Relaxed structures from a DFT study of N on O's site in amorphous In-Ga oxide (In:Ga = 1:2)

They can include metastable forms and reference structures, such as a clean host or a free molecule. Learned potentials proposed many of the starting structures, and made any amorphous part.

A periodic cell (Ga48In24NO107, charge +1), relaxed in r2SCAN:
180
Lattice="13.1128 0 0 0 13.1128 0 0 0 13.1128" pbc="T T T"
O 3.541 2.222 0.064
Ga 6.195 8.586 0.087
O 7.763 11.704 0.065
O 2.088 11.162 0.233
O 10.828 4.089 0.418
In 7.064 5.078 0.356
Ga 2.044 6.869 0.395
In 11.607 10.664 0.351
In 12.933 3.909 0.506
Ga 1.018 12.711 0.549
O 8.126 3.234 0.592
O 11.356 7.216 0.568
O 3.279 5.547 0.769
In 11.277 1.008 1.039
In 9.327 7.551 1.047
O 5.996 0.763 1.086
O 7.686 8.843 1.131
O 4.735 8.841 1.171
In 4.023 11.018 1.365
O 10.121 9.761 1.484
Ga 4.356 1.531 1.571
O 13.037 2.081 1.578
Ga 9.483 3.801 1.729
O 1.143 7.668 1.74
Ga 12.536 6.99 1.947
In 8.32 10.823 1.873
O 8.458 5.37 2.075
O 3.543 13.07 2.124
O 12.832 5.197 2.177
O 5.769 5.989 2.25
O 12.591 10.306 2.328
O 10.178 2.283 2.429
O 10.882 12.563 2.354
O 0.704 12.841 2.429
Ga 4.928 7.746 2.643
O 5.871 11.282 2.567
O 8.307 12.844 2.576
In 3.929 4.888 2.699
Ga 6.53 13.075 2.671
O 4.694 2.875 2.812
O 2.829 10.405 2.939
O 9.978 7.656 3.039
In 1.185 9.243 3.1
Ga 11.006 9.262 3.116
Ga 0.2 1.483 3.367
O 3.437 6.961 3.421
Ga 12.267 11.845 3.424
Ga 7.07 5.382 3.489
O 12.444 8.038 3.539
O 2.275 3.992 3.619
Ga 0.562 4.616 3.648
In 9.814 0.734 3.809
In 2.369 12.363 3.762
O 8.046 10.196 3.922
O 7.144 3.619 4.001
O 5.853 8.598 3.975
O 12.743 3.122 4.156
Ga 6.219 10.399 4.174
O 6.022 0.684 4.27
O 12.053 0.462 4.422
O 1.781 1.254 4.431
O 10.835 10.605 4.399
Ga 5.713 2.492 4.494
Ga 9.623 6.665 4.533
O 7.792 6.625 4.608
O 9.989 4.848 4.68
O 0.419 11.399 4.842
O 0.47 5.799 4.973
O 5.41 5.768 5.037
Ga 2.56 2.78 5.052
O 1.605 8.52 5.149
Ga 9.168 11.034 5.066
Ga 11.285 3.569 5.181
Ga 3.073 7.359 5.227
O 8.738 12.791 5.27
O 10.023 2.246 5.399
O 4.297 3.212 5.519
Ga 6.238 7.423 5.462
O 2.96 11.46 5.491
In 12.665 7.519 5.62
In 8.407 3.468 5.693
O 5.997 11.441 5.709
O 10.515 7.591 5.852
Ga 7.066 0.114 6.039
O 4.512 8.176 6.106
O 6.788 2.045 6.248
Ga 4.362 4.958 6.324
O 2.751 5.864 6.271
In 12.791 12.832 6.292
In 1.485 10.193 6.463
O 1.791 3.379 6.648
O 12.175 4.232 6.629
Ga 4.358 11.74 6.582
Ga 0.941 5.094 6.674
O 9.142 10.294 6.781
O 12.45 9.137 6.94
O 7.249 7.885 6.954
Ga 10.615 9.087 7.052
O 7.649 4.657 7.153
O 4.369 0.294 7.257
O 10.932 12.784 7.417
O 0.067 6.535 7.51
O 13.014 1.344 7.601
O 7.7 12.592 7.721
Ga 4.67 8.786 7.827
O 3.654 10.428 7.76
O 0.858 11.716 7.78
In 8.472 6.356 7.945
O 4.909 4.723 8.02
Ga 7.789 9.386 7.98
In 6.295 3.176 8.134
Ga 1.188 2.488 8.181
O 9.498 8.175 8.346
Ga 9.455 11.829 8.259
Ga 11.72 4.322 8.376
O 1.634 9.059 8.41
O 6.067 9.804 8.494
Ga 11.464 0.972 8.636
O 8.104 2.312 8.718
O 10.012 5.041 8.684
O 10.934 10.475 8.745
O 4.432 7.303 8.835
Ga 0.25 7.879 8.755
Ga 3.87 0.739 8.929
O 0.418 4.072 8.875
O 11 2.682 9.012
Ga 9.331 3.421 9.345
Ga 2.519 10.605 9.287
O 2.354 1.762 9.41
O 8.552 10.402 9.392
In 12.704 11.274 9.374
In 7.396 0.511 9.517
O 5.451 1.583 9.455
Ga 5.441 5.772 9.596
O 7.233 6.605 9.671
Ga 10.224 9.098 9.846
O 9.477 13.083 9.768
O 11.946 8.327 9.944
O 3.641 12.285 9.994
O 12.115 0.028 10.126
O 6.185 4.069 10.15
O 1.095 6.896 10.188
In 5.381 10.625 10.349
In 3.075 7.613 10.394
O 3.612 9.638 10.45
O 1.177 10.784 10.579
In 0.8 4.85 10.79
O 6.71 12.124 10.809
O 11.738 5.48 11.006
O 4.363 6.147 11.108
Ga 5.621 2.665 11.233
O 9.254 3.587 11.163
O 2.727 4.015 11.184
Ga 10.647 12.874 11.23
Ga 7.869 7.232 11.267
O 9.226 8.541 11.33
Ga 2.132 2.225 11.457
In 8.304 10.593 11.505
O 6.542 9.35 11.569
O 7.111 1.438 11.66
O 10.387 11.106 11.729
In 12.419 7.378 11.788
Ga 3.464 12.878 11.796
N 4.085 1.648 11.877
O 0.425 3.002 11.852
Ga 10.3 4.914 11.957
O 1.798 0.454 12.209
Ga 1.488 9.857 12.191
Ga 8.655 2.232 12.294
Ga 3.96 4.804 12.291
O 2.41 8.239 12.346
O 10.058 1.044 12.454
O 8.944 6.091 12.456
O 12.885 9.304 12.547
O 6.559 6.894 12.572
O 4.764 11.835 12.632
Ga 6.439 12.882 12.622
O 5.501 3.929 12.76
O 0.664 5.852 12.752
O 12.371 12.575 13.066

A periodic cell (Ga48In24NO107, charge +1), relaxed in HSE06:
180
Lattice="13.1128 0 0 0 13.1128 0 0 0 13.1128" pbc="T T T"
O 3.571 2.21 0.061
Ga 6.216 8.594 0.097
O 7.747 11.669 0.056
O 2.081 11.163 0.227
In 11.611 10.656 0.348
O 10.824 4.109 0.435
In 7.057 5.082 0.358
Ga 2.045 6.875 0.394
In 12.915 3.908 0.511
O 8.123 3.248 0.566
O 11.359 7.233 0.584
Ga 1.013 12.705 0.55
O 3.275 5.548 0.764
In 11.268 1.001 1.039
O 6.003 0.752 1.092
In 9.333 7.537 1.067
O 7.714 8.836 1.127
O 4.766 8.851 1.186
In 4.019 11.04 1.379
O 10.132 9.772 1.489
Ga 4.369 1.526 1.58
O 12.998 2.091 1.587
Ga 9.464 3.794 1.719
O 1.152 7.682 1.736
Ga 12.552 6.996 1.945
In 8.329 10.815 1.867
O 8.438 5.357 2.072
O 12.877 5.207 2.16
O 3.552 13.079 2.156
O 5.76 5.988 2.258
O 12.596 10.316 2.328
O 10.14 2.268 2.41
O 10.888 12.586 2.369
O 0.707 12.859 2.426
O 5.854 11.29 2.58
O 8.312 12.819 2.572
In 3.92 4.893 2.689
Ga 4.941 7.75 2.653
Ga 6.541 13.066 2.672
O 4.69 2.887 2.806
O 2.803 10.431 2.922
O 9.983 7.658 3.042
In 1.183 9.253 3.088
Ga 11.012 9.267 3.112
Ga 0.19 1.492 3.369
O 3.456 6.959 3.427
Ga 12.267 11.856 3.419
Ga 7.056 5.386 3.498
O 12.448 8.045 3.524
O 2.278 4.01 3.631
Ga 0.564 4.62 3.647
In 9.812 0.736 3.803
In 2.354 12.373 3.771
O 8.034 10.214 3.919
O 7.134 3.628 4.016
O 5.844 8.609 3.995
O 12.73 3.139 4.147
Ga 6.213 10.411 4.18
O 6.056 0.704 4.261
O 12.049 0.478 4.427
O 1.776 1.274 4.422
O 10.823 10.614 4.378
Ga 5.705 2.498 4.488
Ga 9.623 6.664 4.532
O 7.794 6.635 4.593
O 9.98 4.851 4.684
O 0.407 11.434 4.834
O 0.449 5.804 4.968
O 5.433 5.768 5.045
Ga 2.552 2.791 5.058
O 1.614 8.533 5.129
Ga 9.168 11.038 5.058
Ga 11.277 3.582 5.18
Ga 3.076 7.371 5.224
O 8.741 12.795 5.259
O 10.014 2.26 5.38
O 4.291 3.214 5.513
Ga 6.247 7.424 5.468
O 2.935 11.44 5.489
In 12.672 7.535 5.606
In 8.399 3.463 5.686
O 5.971 11.468 5.703
O 10.53 7.58 5.839
Ga 7.074 0.119 6.034
O 4.519 8.155 6.122
O 2.756 5.861 6.247
O 6.786 2.045 6.257
Ga 4.366 4.962 6.313
In 12.767 12.848 6.288
In 1.423 10.205 6.443
O 12.168 4.245 6.632
Ga 4.326 11.744 6.579
O 1.777 3.392 6.654
Ga 0.939 5.11 6.658
O 12.43 9.2 6.828
O 9.15 10.29 6.772
O 7.27 7.865 6.959
Ga 10.618 9.085 7.017
O 7.702 4.627 7.183
O 4.295 0.293 7.256
O 10.929 12.773 7.436
O 0.105 6.571 7.488
O 13.011 1.347 7.61
O 0.822 11.736 7.749
O 7.705 12.598 7.716
Ga 4.669 8.778 7.834
O 3.674 10.428 7.776
O 4.946 4.728 7.996
In 8.479 6.343 7.963
Ga 7.804 9.373 7.971
In 6.3 3.163 8.137
Ga 1.178 2.499 8.187
O 9.516 8.165 8.322
Ga 9.453 11.818 8.271
Ga 11.707 4.29 8.373
O 1.592 9.098 8.382
O 6.082 9.771 8.496
Ga 11.47 0.962 8.643
O 10.021 5.035 8.711
O 8.083 2.302 8.763
Ga 0.306 7.841 8.792
O 10.956 10.453 8.77
Ga 3.853 0.734 8.936
O 0.391 4.066 8.9
O 4.434 7.299 8.851
O 10.973 2.662 8.991
Ga 9.319 3.417 9.348
Ga 2.531 10.581 9.286
O 5.445 1.565 9.446
O 2.344 1.773 9.417
O 8.558 10.397 9.373
In 12.718 11.284 9.356
In 7.383 0.49 9.514
Ga 5.449 5.757 9.59
O 7.246 6.581 9.683
Ga 10.256 9.055 9.822
O 9.455 13.057 9.784
O 11.969 8.269 9.941
O 3.632 12.284 10.004
O 12.096 0.011 10.13
O 6.163 4.047 10.14
O 1.163 6.872 10.182
In 5.4 10.6 10.332
In 3.122 7.599 10.437
O 3.632 9.624 10.438
O 1.181 10.771 10.563
In 0.796 4.85 10.803
O 6.695 12.11 10.805
O 11.744 5.481 11.044
O 4.39 6.129 11.115
Ga 5.619 2.647 11.23
O 9.267 3.579 11.166
O 2.716 4.021 11.202
Ga 10.629 12.867 11.234
Ga 7.878 7.229 11.272
O 9.231 8.538 11.291
Ga 2.13 2.228 11.456
In 8.314 10.585 11.484
O 6.554 9.35 11.574
O 7.105 1.42 11.665
In 12.407 7.371 11.811
O 10.37 11.117 11.763
Ga 3.466 12.888 11.795
N 4.077 1.657 11.889
O 0.433 3.018 11.873
Ga 10.294 4.91 11.966
O 1.805 0.465 12.229
Ga 1.481 9.861 12.187
Ga 8.648 2.225 12.285
Ga 3.964 4.794 12.295
O 2.414 8.249 12.351
O 10.058 1.047 12.455
O 8.954 6.102 12.464
O 12.88 9.304 12.532
O 6.578 6.9 12.584
Ga 6.437 12.861 12.628
O 0.662 5.873 12.748
O 4.751 11.854 12.654
O 5.511 3.934 12.75
O 12.367 12.565 13.085

A periodic cell (Ga48In24NO107, net moment 1 μB), relaxed in r2SCAN:
180
Lattice="13.1128 0 0 0 13.1128 0 0 0 13.1128" pbc="T T T"
Ga 6.151 8.624 0.114
O 7.697 11.768 0.063
O 12.403 12.575 0.054
Ga 1.981 6.95 0.284
In 7.031 5.104 0.427
In 11.668 10.645 0.393
O 1.953 11.012 0.407
O 10.726 4.159 0.541
O 11.328 7.23 0.508
O 8.052 3.232 0.646
In 12.817 3.929 0.592
O 3.368 5.824 0.654
Ga 1.059 12.66 0.686
O 3.038 2.748 0.895
In 9.328 7.679 0.972
O 7.705 8.975 1.029
O 5.79 0.73 1.101
In 11.226 0.959 1.131
O 4.667 8.824 1.162
In 3.939 10.978 1.353
O 1.011 7.82 1.534
O 10.148 9.778 1.507
Ga 4.129 1.45 1.639
O 12.931 2.076 1.638
Ga 9.372 3.803 1.842
In 8.415 10.967 1.838
Ga 12.484 7.029 1.912
In 3.857 4.375 2.11
O 3.341 12.975 2.055
O 8.31 5.344 2.166
O 12.86 5.263 2.193
O 5.551 5.831 2.272
O 12.609 10.295 2.413
O 10.773 12.51 2.446
O 10.102 2.272 2.49
O 5.8 11.28 2.506
O 0.612 12.828 2.532
Ga 4.732 7.605 2.597
O 8.204 12.961 2.562
Ga 6.416 13.075 2.716
O 4.688 2.633 2.975
O 10.02 7.621 2.966
In 1.315 9.108 3.116
Ga 11.03 9.257 3.148
O 2.845 10.437 3.081
Ga 0.157 1.509 3.409
O 3.124 7.367 3.411
O 12.478 8.017 3.544
Ga 12.222 11.829 3.499
O 2.357 4.133 3.575
Ga 0.62 4.672 3.644
Ga 6.851 5.356 3.586
O 5.907 8.43 3.783
O 8.08 10.188 3.804
In 2.301 12.381 3.803
In 9.728 0.743 3.885
O 7.09 3.587 4.048
Ga 6.224 10.231 3.982
O 12.765 3.185 4.145
O 1.807 1.336 4.344
O 5.95 0.572 4.394
Ga 9.588 6.61 4.428
O 12.012 0.483 4.466
O 10.794 10.561 4.467
Ga 5.717 2.413 4.605
O 9.995 4.807 4.59
O 7.777 6.571 4.625
Ga 2.613 2.857 4.939
O 0.48 5.848 4.967
O 5.387 5.829 5.024
O 0.343 11.427 4.984
Ga 9.085 11.026 5.067
Ga 11.298 3.571 5.175
Ga 3.051 7.431 5.249
O 1.538 8.578 5.287
O 8.619 12.77 5.295
O 10.034 2.251 5.449
Ga 6.247 7.468 5.422
O 4.304 3.195 5.606
In 12.646 7.54 5.63
O 6.013 11.06 5.601
In 8.422 3.49 5.677
O 2.853 11.799 5.654
O 10.478 7.547 5.77
O 4.543 8.281 5.998
Ga 6.939 0.112 6.204
O 6.824 2.075 6.29
Ga 4.348 4.979 6.29
O 2.763 5.93 6.296
Ga 4.454 11.543 6.427
In 12.751 12.853 6.359
O 1.721 3.444 6.476
In 1.488 10.264 6.51
O 12.152 4.242 6.634
Ga 0.942 5.133 6.642
O 9.134 10.279 6.783
O 7.226 7.915 6.949
Ga 10.526 9.004 6.966
O 7.686 4.691 7.139
O 12.353 9.08 7.056
O 5.064 13.09 7.184
O 0.017 6.509 7.504
O 10.95 12.814 7.515
O 13.03 1.351 7.628
O 3.539 10.354 7.612
Ga 4.673 8.82 7.751
O 7.784 12.566 7.782
Ga 7.739 9.444 7.945
Ga 1.293 2.491 8.024
O 4.975 4.782 7.969
In 8.479 6.374 7.952
O 0.912 11.668 7.954
In 6.365 3.25 8.156
O 9.481 8.179 8.325
Ga 11.772 4.328 8.397
O 6.017 9.885 8.438
Ga 9.495 11.832 8.35
Ga 4.135 0.678 8.633
O 1.571 9.02 8.584
Ga 11.526 1.006 8.723
O 10.046 5.058 8.7
O 4.361 7.317 8.67
Ga 0.127 7.87 8.737
O 2.707 1.732 8.767
O 8.16 2.365 8.771
O 0.484 4.009 8.873
O 10.922 10.549 8.927
O 11.062 2.71 9.11
Ga 2.483 10.72 9.231
O 5.572 1.61 9.345
Ga 9.394 3.454 9.416
O 8.516 10.369 9.412
In 7.433 0.54 9.541
Ga 5.414 5.87 9.494
In 12.706 11.287 9.535
O 7.203 6.661 9.659
Ga 10.169 9.083 9.845
O 3.674 12.311 9.803
O 11.833 8.224 9.931
O 9.464 13.082 9.861
O 12.108 0.064 10.234
O 6.122 4.147 10.183
O 0.993 6.801 10.153
In 2.919 7.7 10.165
O 3.615 9.676 10.303
In 5.375 10.639 10.337
O 1.271 10.97 10.675
In 0.817 4.744 10.826
O 6.684 12.148 10.815
O 4.34 6.339 10.953
O 11.71 5.366 11.073
Ga 5.603 2.722 11.222
O 9.215 3.601 11.232
O 2.768 4.075 11.325
Ga 7.771 7.284 11.291
Ga 10.619 12.898 11.315
O 9.185 8.549 11.355
In 8.276 10.61 11.538
N 4.072 1.647 11.595
O 6.519 9.331 11.555
Ga 3.439 12.94 11.59
O 7.05 1.476 11.705
In 12.413 7.317 11.74
O 10.325 11.168 11.88
Ga 10.238 4.939 12.045
O 0.528 3.006 12.075
Ga 4.044 5.064 12.174
O 2.349 8.271 12.182
Ga 1.435 9.871 12.182
Ga 2.34 2.446 12.268
Ga 8.61 2.24 12.358
O 12.798 9.34 12.369
O 1.972 0.503 12.511
O 10.035 1.079 12.529
O 8.868 6.127 12.489
O 4.645 11.848 12.545
O 6.478 6.905 12.62
Ga 6.334 12.892 12.625
O 0.632 5.85 12.744
O 5.399 3.989 12.821

A periodic cell (Ga48In24NO107, net moment 1 μB), relaxed in HSE06:
180
Lattice="13.1128 0 0 0 13.1128 0 0 0 13.1128" pbc="T T T"
Ga 6.165 8.625 0.117
O 7.681 11.734 0.054
O 12.395 12.566 0.068
Ga 1.988 6.955 0.282
In 7.023 5.109 0.426
In 11.666 10.64 0.391
O 1.965 11.031 0.382
O 11.339 7.251 0.513
O 8.048 3.245 0.613
In 12.793 3.927 0.603
O 10.718 4.175 0.556
O 3.356 5.804 0.648
Ga 1.048 12.658 0.678
O 3.06 2.749 0.9
In 9.347 7.685 0.974
O 7.722 8.957 1.027
O 5.804 0.726 1.108
In 11.213 0.953 1.132
O 4.692 8.833 1.173
In 3.938 10.995 1.361
O 1.032 7.822 1.544
O 10.152 9.79 1.512
Ga 4.151 1.456 1.649
O 12.894 2.081 1.65
Ga 9.349 3.791 1.828
In 8.403 10.945 1.828
Ga 12.504 7.037 1.904
In 3.843 4.378 2.118
O 3.377 12.984 2.088
O 8.283 5.319 2.164
O 12.889 5.272 2.176
O 5.533 5.834 2.282
O 12.608 10.304 2.413
O 10.061 2.255 2.471
O 5.792 11.28 2.517
O 10.789 12.536 2.466
O 0.625 12.839 2.528
Ga 4.741 7.616 2.608
O 8.21 12.924 2.561
Ga 6.427 13.065 2.716
O 4.699 2.653 2.971
O 10.024 7.62 2.958
In 1.308 9.119 3.113
Ga 11.033 9.261 3.146
O 2.812 10.456 3.052
Ga 0.15 1.514 3.413
O 3.137 7.385 3.419
O 12.483 8.025 3.534
Ga 12.231 11.837 3.499
O 2.349 4.134 3.577
Ga 0.614 4.676 3.641
Ga 6.841 5.36 3.586
O 5.901 8.439 3.806
O 8.076 10.197 3.801
In 2.301 12.394 3.799
In 9.726 0.739 3.877
Ga 6.228 10.236 3.988
O 12.753 3.198 4.138
O 7.079 3.598 4.067
O 1.803 1.348 4.343
O 5.98 0.588 4.39
Ga 9.585 6.609 4.416
O 12.023 0.49 4.476
O 10.79 10.562 4.457
Ga 5.713 2.419 4.606
O 9.988 4.812 4.599
O 7.775 6.577 4.61
Ga 2.599 2.866 4.947
O 5.4 5.831 5.033
O 0.464 5.855 4.957
O 0.338 11.441 4.99
Ga 9.088 11.027 5.061
Ga 11.29 3.582 5.175
Ga 3.054 7.444 5.249
O 1.541 8.596 5.281
O 8.627 12.77 5.287
O 10.023 2.263 5.425
Ga 6.254 7.465 5.431
O 4.293 3.2 5.597
In 12.657 7.556 5.624
O 6.008 11.069 5.599
O 2.863 11.775 5.628
In 8.418 3.494 5.669
O 10.495 7.545 5.737
O 4.546 8.267 6.018
Ga 6.949 0.123 6.201
O 6.824 2.081 6.297
Ga 4.35 4.981 6.283
O 2.766 5.929 6.272
Ga 4.454 11.55 6.425
In 12.737 12.853 6.36
O 1.71 3.456 6.484
In 1.492 10.28 6.5
O 12.148 4.247 6.635
Ga 0.942 5.147 6.623
O 9.135 10.264 6.772
Ga 10.513 8.978 6.938
O 7.243 7.9 6.954
O 12.331 9.078 7.048
O 7.734 4.668 7.166
O 5.054 13.09 7.186
O 0.05 6.528 7.486
O 10.956 12.801 7.535
O 13.035 1.342 7.631
O 3.54 10.363 7.612
Ga 4.656 8.818 7.762
O 7.792 12.573 7.775
O 5.008 4.791 7.948
Ga 7.736 9.44 7.932
O 0.892 11.671 7.93
Ga 1.286 2.498 8.03
In 8.479 6.362 7.979
In 6.372 3.244 8.158
O 9.497 8.16 8.314
Ga 11.765 4.301 8.393
O 6.015 9.865 8.438
Ga 9.494 11.824 8.367
Ga 4.13 0.674 8.639
O 1.566 9.036 8.565
Ga 11.54 0.999 8.724
O 2.706 1.731 8.74
O 10.056 5.05 8.721
O 4.356 7.318 8.687
Ga 0.146 7.865 8.739
O 8.143 2.36 8.812
O 0.458 3.991 8.904
O 10.921 10.556 8.975
O 11.041 2.69 9.085
Ga 2.487 10.704 9.232
O 5.572 1.602 9.339
Ga 9.39 3.449 9.418
O 8.511 10.359 9.392
In 7.42 0.524 9.534
Ga 5.412 5.86 9.493
In 12.712 11.301 9.513
O 7.206 6.644 9.672
Ga 10.186 9.058 9.828
O 3.659 12.312 9.813
O 11.85 8.206 9.932
O 9.434 13.053 9.88
O 1.018 6.798 10.145
O 12.091 0.055 10.237
O 6.105 4.133 10.167
In 2.932 7.691 10.185
O 3.628 9.667 10.29
In 5.385 10.62 10.331
O 1.259 10.947 10.655
In 0.81 4.75 10.841
O 6.669 12.137 10.809
O 4.337 6.318 10.952
O 11.713 5.374 11.106
Ga 5.609 2.712 11.213
O 9.233 3.597 11.233
O 2.752 4.07 11.331
Ga 7.779 7.282 11.296
O 9.181 8.552 11.326
Ga 10.603 12.89 11.318
In 8.281 10.61 11.515
N 4.066 1.654 11.594
O 6.526 9.336 11.562
Ga 3.436 12.943 11.596
O 7.045 1.463 11.707
In 12.417 7.319 11.745
O 10.306 11.176 11.91
O 0.529 3.028 12.106
Ga 10.234 4.941 12.054
Ga 4.037 5.047 12.173
O 2.353 8.28 12.185
Ga 1.431 9.875 12.18
Ga 8.607 2.235 12.344
Ga 2.336 2.451 12.288
O 12.802 9.338 12.383
O 1.972 0.511 12.52
O 10.034 1.079 12.53
O 8.877 6.141 12.498
O 6.489 6.907 12.622
O 4.64 11.868 12.562
Ga 6.334 12.879 12.629
O 0.634 5.876 12.737
O 5.412 3.994 12.798

A periodic cell (Ga48In24NO107, charge -1), relaxed in r2SCAN:
180
Lattice="13.1128 0 0 0 13.1128 0 0 0 13.1128" pbc="T T T"
Ga 6.148 8.588 0.109
O 7.719 11.701 0.068
O 12.381 12.57 0.061
Ga 1.993 6.979 0.265
In 11.652 10.646 0.404
O 1.935 11.012 0.389
In 6.991 5.101 0.463
O 11.33 7.212 0.518
O 8.059 3.254 0.629
In 12.856 3.926 0.604
O 10.749 4.163 0.563
O 3.369 5.866 0.654
Ga 1.065 12.675 0.653
O 2.763 2.807 1.008
In 9.324 7.616 1.016
O 5.934 0.667 1.093
In 11.202 0.961 1.129
O 7.694 8.904 1.055
Ga 4.21 1.503 1.169
O 4.666 8.811 1.156
In 3.953 10.979 1.297
O 1.025 7.859 1.515
O 10.144 9.76 1.518
O 12.898 2.068 1.631
Ga 9.37 3.811 1.837
O 3.381 13.039 1.842
Ga 12.513 7.047 1.904
In 8.376 10.896 1.855
In 3.86 4.323 2.037
O 12.911 5.284 2.182
O 8.32 5.367 2.167
O 5.552 5.862 2.298
O 12.617 10.304 2.422
O 10.063 2.263 2.489
O 5.791 11.266 2.519
O 10.81 12.52 2.465
O 0.657 12.835 2.525
Ga 4.72 7.602 2.599
O 8.224 12.876 2.618
Ga 6.428 13.06 2.72
O 4.771 2.584 2.766
O 10.033 7.619 2.994
O 2.862 10.493 3.041
In 1.35 9.134 3.11
Ga 11.039 9.264 3.159
Ga 0.175 1.523 3.386
O 3.108 7.434 3.429
O 12.497 8.026 3.539
Ga 12.268 11.846 3.497
O 2.411 4.199 3.609
Ga 0.662 4.694 3.637
Ga 6.841 5.386 3.606
In 2.453 12.499 3.673
O 5.88 8.43 3.804
O 8.059 10.148 3.835
In 9.737 0.725 3.89
O 7.094 3.611 4.041
Ga 6.201 10.227 3.999
O 12.784 3.209 4.122
O 1.824 1.363 4.322
O 5.965 0.584 4.393
Ga 9.587 6.611 4.449
O 12.039 0.515 4.458
Ga 5.69 2.424 4.452
O 10.777 10.556 4.476
O 9.988 4.808 4.607
O 7.775 6.589 4.649
Ga 2.614 2.882 4.923
O 0.479 5.858 4.969
O 0.298 11.42 5.024
O 5.391 5.85 5.052
Ga 9.069 11.027 5.064
Ga 11.302 3.572 5.154
Ga 3.054 7.448 5.27
O 1.538 8.6 5.289
O 8.628 12.775 5.324
O 10.035 2.255 5.439
Ga 6.233 7.492 5.448
O 4.329 3.205 5.518
In 12.652 7.556 5.627
O 6.01 11.068 5.611
O 2.873 11.857 5.558
In 8.401 3.474 5.694
O 10.484 7.551 5.777
O 4.534 8.304 6.033
Ga 6.947 0.157 6.219
O 6.821 2.089 6.308
Ga 4.353 4.966 6.286
O 2.769 5.933 6.303
In 12.746 12.882 6.344
Ga 4.446 11.586 6.396
O 1.747 3.448 6.479
In 1.519 10.317 6.459
O 12.172 4.21 6.62
Ga 0.945 5.133 6.637
O 9.118 10.285 6.789
O 7.22 7.931 6.97
Ga 10.516 9.009 6.971
O 12.345 9.066 7.075
O 5.056 0 7.191
O 7.674 4.68 7.166
O 13.104 6.489 7.503
O 10.959 12.821 7.511
O 13.046 1.341 7.645
O 3.52 10.399 7.566
Ga 4.644 8.853 7.796
O 7.781 12.587 7.798
Ga 1.303 2.495 8.027
O 4.953 4.743 7.98
In 8.463 6.376 7.953
Ga 7.71 9.474 7.951
O 0.963 11.658 7.975
In 6.345 3.227 8.198
O 9.482 8.168 8.326
Ga 9.493 11.839 8.339
Ga 11.785 4.343 8.38
O 5.999 9.909 8.473
O 1.593 8.983 8.553
Ga 4.124 0.66 8.654
Ga 11.527 1.005 8.734
O 10.057 5.065 8.677
O 4.374 7.302 8.664
Ga 0.12 7.876 8.713
O 2.728 1.756 8.761
O 8.146 2.385 8.813
O 0.493 4.012 8.866
O 10.915 10.545 8.896
O 11.067 2.717 9.088
Ga 2.46 10.738 9.205
O 5.548 1.579 9.414
Ga 9.41 3.47 9.413
O 8.524 10.371 9.407
Ga 5.376 5.835 9.518
In 12.695 11.28 9.512
In 7.452 0.543 9.575
O 7.193 6.576 9.678
Ga 10.171 9.079 9.833
O 3.668 12.333 9.845
O 9.496 13.097 9.845
O 11.847 8.249 9.931
O 0.979 6.783 10.135
In 2.891 7.698 10.129
O 12.12 0.056 10.233
O 3.624 9.658 10.197
O 5.989 4.087 10.282
In 5.343 10.659 10.409
O 1.241 10.915 10.649
In 0.841 4.731 10.828
O 6.723 12.127 10.823
O 4.278 6.318 10.949
O 11.704 5.376 11.071
Ga 5.483 2.588 11.248
O 9.243 3.611 11.229
O 2.792 3.996 11.32
Ga 7.78 7.242 11.291
O 9.178 8.523 11.328
Ga 10.631 12.889 11.32
In 8.282 10.574 11.532
O 6.515 9.309 11.56
Ga 3.473 12.998 11.644
O 7.087 1.454 11.68
In 12.411 7.311 11.733
O 10.337 11.148 11.853
N 4.184 1.563 12.142
O 0.498 3.016 12.057
Ga 10.254 4.939 12.067
O 2.348 8.293 12.149
Ga 4.027 5.044 12.183
Ga 1.402 9.871 12.179
Ga 8.605 2.253 12.34
Ga 2.321 2.419 12.329
O 1.851 0.48 12.374
O 12.776 9.324 12.393
O 10.027 1.076 12.521
O 8.872 6.118 12.504
O 4.669 11.749 12.491
O 6.463 6.875 12.594
Ga 6.371 12.863 12.623
O 0.651 5.866 12.727
O 5.309 4.016 13.009
